Relaxed structures: P63/mmc MoSe2(0001) on R-3m Bi2Te2Se(0001)

7 cells of MoSe2(0001) on 4 of Bi2Te2Se(0001), with [1-540] along [1-210]; the film is strained by −1.7% and −1.7% in the plane and +1.1% along its normal. The learned potential PET-MAD placed the film on the substrate, for up to three pairs of terminations. DFT then relaxed up to 6 Å on each side of the interface, with the rest of the substrate held and the rest of the film rigid, and the same atoms of each slab alone.

The interface (24 Bi, 28 Mo, 68 Se and 24 Te atoms), relaxed in r2SCAN+rVV10:
144
Lattice="8.6126 0 0 -4.3063 7.4588 0 0 0 69.12" pbc="T T F"
Te 0.008 0.005 7.289
Te 4.315 0.005 7.289
Te -2.145 3.734 7.289
Te 2.162 3.734 7.289
Bi 2.159 1.248 9.043
Bi 6.466 1.248 9.043
Bi 0.006 4.977 9.043
Bi 4.313 4.977 9.043
Se 0.005 2.49 10.895
Se 4.311 2.49 10.895
Se -2.148 6.219 10.895
Se 2.158 6.219 10.895
Bi 0 0 12.731
Bi 4.306 0 12.731
Bi -2.153 3.729 12.731
Bi 2.153 3.729 12.731
Te 2.153 1.243 14.49
Te 6.46 1.243 14.49
Te 0 4.973 14.49
Te 4.306 4.973 14.49
Te 0 2.486 17.594
Te 4.306 2.486 17.594
Te -2.153 6.216 17.594
Te 2.153 6.216 17.594
Bi 0 0 19.353
Bi 4.306 0 19.353
Bi -2.153 3.729 19.353
Bi 2.153 3.729 19.353
Se 2.153 1.243 21.199
Se 6.46 1.243 21.199
Se 0 4.973 21.199
Se 4.306 4.973 21.199
Bi 0 2.486 23.046
Bi 4.306 2.486 23.046
Bi -2.153 6.216 23.046
Bi 2.153 6.216 23.046
Te 0 0 24.805
Te 4.306 0 24.805
Te -2.153 3.729 24.805
Te 2.153 3.729 24.805
Te 2.153 1.243 27.909
Te 6.46 1.243 27.909
Te 0 4.973 27.909
Te 4.306 4.973 27.909
Bi 0 2.486 29.668
Bi 4.306 2.486 29.668
Bi -2.153 6.216 29.668
Bi 2.153 6.216 29.668
Se 4.304 0.013 31.506
Se 8.605 0 31.515
Se 2.152 3.72 31.507
Se 6.443 3.733 31.507
Bi -0.003 4.971 33.326
Bi 2.154 1.238 33.356
Bi 6.456 1.247 33.358
Bi 4.298 4.968 33.355
Te 0.003 2.509 35.099
Te 4.296 2.485 35.116
Te -2.153 6.195 35.092
Te 2.123 6.221 35.098
Se 4.975 0.536 38.611
Se -0.567 1.595 38.629
Se 2.506 2.669 38.614
Se 5.592 3.742 38.613
Se 0.052 4.803 38.61
Se 3.139 5.864 38.629
Se -2.413 6.942 38.636
Mo 6.816 0.181 40.299
Mo 1.279 1.253 40.304
Mo 4.357 2.316 40.285
Mo -1.179 3.381 40.291
Mo 1.897 4.447 40.291
Mo 4.976 5.512 40.303
Mo -0.564 6.579 40.293
Se 4.97 0.542 41.967
Se -0.567 1.606 41.974
Se 2.517 2.674 41.969
Se 5.591 3.731 41.968
Se 0.052 4.801 41.966
Se 3.127 5.864 41.974
Se -2.405 6.934 41.977
Se 6.818 0.187 45.216
Se 1.281 1.253 45.216
Se 4.357 2.318 45.216
Se -1.18 3.384 45.216
Se 1.896 4.45 45.216
Se 4.972 5.515 45.216
Se -0.565 6.581 45.216
Mo 4.971 0.542 46.893
Mo -0.565 1.608 46.893
Mo 2.511 2.673 46.893
Mo 5.587 3.739 46.893
Mo 0.05 4.805 46.893
Mo 3.126 5.87 46.893
Mo -2.411 6.936 46.893
Se 6.818 0.188 48.57
Se 1.281 1.253 48.57
Se 4.357 2.319 48.57
Se -1.18 3.385 48.57
Se 1.896 4.45 48.57
Se 4.972 5.516 48.57
Se -0.564 6.581 48.57
Se 4.978 0.546 51.856
Se -0.559 1.612 51.856
Se 2.517 2.678 51.856
Se 5.593 3.743 51.856
Se 0.057 4.809 51.856
Se 3.132 5.874 51.856
Se -2.404 6.94 51.856
Mo 6.824 0.191 53.533
Mo 1.288 1.257 53.533
Mo 4.363 2.322 53.533
Mo -1.173 3.388 53.533
Mo 1.903 4.454 53.533
Mo 4.979 5.519 53.533
Mo -0.558 6.584 53.533
Se 4.979 0.546 55.21
Se -0.557 1.611 55.21
Se 2.519 2.677 55.21
Se 5.595 3.742 55.21
Se 0.058 4.808 55.21
Se 3.134 5.873 55.21
Se -2.403 6.939 55.21
Se 6.828 0.19 58.49
Se 1.291 1.256 58.49
Se 4.367 2.321 58.49
Se -1.169 3.387 58.49
Se 1.906 4.452 58.49
Se 4.982 5.518 58.49
Se -0.554 6.583 58.49
Mo 4.982 0.546 60.157
Mo -0.554 1.611 60.157
Mo 2.522 2.677 60.157
Mo 5.598 3.742 60.157
Mo 0.061 4.808 60.157
Mo 3.137 5.873 60.157
Mo -2.4 6.939 60.157
Se 6.83 0.192 61.83
Se 1.293 1.257 61.83
Se 4.369 2.323 61.83
Se -1.167 3.388 61.83
Se 1.908 4.454 61.83
Se 4.984 5.519 61.83
Se -0.552 6.585 61.83

The strained slab of P63/mmc MoSe2(0001) alone (28 Mo and 56 Se atoms), relaxed in r2SCAN+rVV10:
84
Lattice="8.6126 0 0 -4.3063 7.4588 0 0 0 38.4" pbc="T T F"
Se 4.977 0.542 7.589
Se -0.56 1.608 7.589
Se 2.516 2.673 7.589
Se 5.592 3.739 7.589
Se 0.055 4.804 7.589
Se 3.131 5.87 7.589
Se -2.405 6.935 7.589
Mo 6.822 0.187 9.263
Mo 1.285 1.253 9.263
Mo 4.361 2.318 9.263
Mo -1.176 3.384 9.263
Mo 1.9 4.449 9.263
Mo 4.976 5.515 9.263
Mo -0.561 6.58 9.263
Se 4.977 0.542 10.938
Se -0.559 1.608 10.938
Se 2.516 2.673 10.938
Se 5.592 3.739 10.938
Se 0.056 4.804 10.938
Se 3.132 5.87 10.938
Se -2.405 6.935 10.938
Se 6.817 0.184 14.203
Se 1.281 1.249 14.203
Se 4.357 2.315 14.203
Se -1.18 3.38 14.203
Se 1.896 4.446 14.203
Se 4.972 5.511 14.203
Se -0.565 6.577 14.203
Mo 4.971 0.539 15.88
Mo -0.565 1.604 15.88
Mo 2.511 2.67 15.88
Mo 5.587 3.735 15.88
Mo 0.05 4.801 15.88
Mo 3.126 5.866 15.88
Mo -2.411 6.932 15.88
Se 6.818 0.184 17.557
Se 1.281 1.25 17.557
Se 4.357 2.315 17.557
Se -1.18 3.381 17.557
Se 1.896 4.446 17.557
Se 4.972 5.512 17.557
Se -0.565 6.577 17.557
Se 4.978 0.543 20.843
Se -0.559 1.608 20.843
Se 2.517 2.674 20.843
Se 5.593 3.739 20.843
Se 0.057 4.805 20.843
Se 3.132 5.87 20.843
Se -2.404 6.936 20.843
Mo 6.824 0.188 22.519
Mo 1.287 1.253 22.519
Mo 4.363 2.319 22.519
Mo -1.173 3.384 22.519
Mo 1.903 4.45 22.519
Mo 4.979 5.515 22.519
Mo -0.558 6.581 22.519
Se 4.979 0.542 24.197
Se -0.557 1.607 24.197
Se 2.518 2.673 24.197
Se 5.594 3.738 24.197
Se 0.058 4.804 24.197
Se 3.134 5.87 24.197
Se -2.403 6.935 24.197
Se 6.828 0.186 27.477
Se 1.291 1.252 27.477
Se 4.367 2.318 27.477
Se -1.169 3.383 27.477
Se 1.906 4.449 27.477
Se 4.982 5.514 27.477
Se -0.554 6.58 27.477
Mo 4.982 0.542 29.143
Mo -0.554 1.607 29.143
Mo 2.522 2.673 29.143
Mo 5.597 3.738 29.143
Mo 0.061 4.804 29.143
Mo 3.137 5.87 29.143
Mo -2.4 6.935 29.143
Se 6.83 0.188 30.817
Se 1.293 1.253 30.817
Se 4.369 2.319 30.817
Se -1.167 3.384 30.817
Se 1.908 4.45 30.817
Se 4.984 5.515 30.817
Se -0.552 6.581 30.817
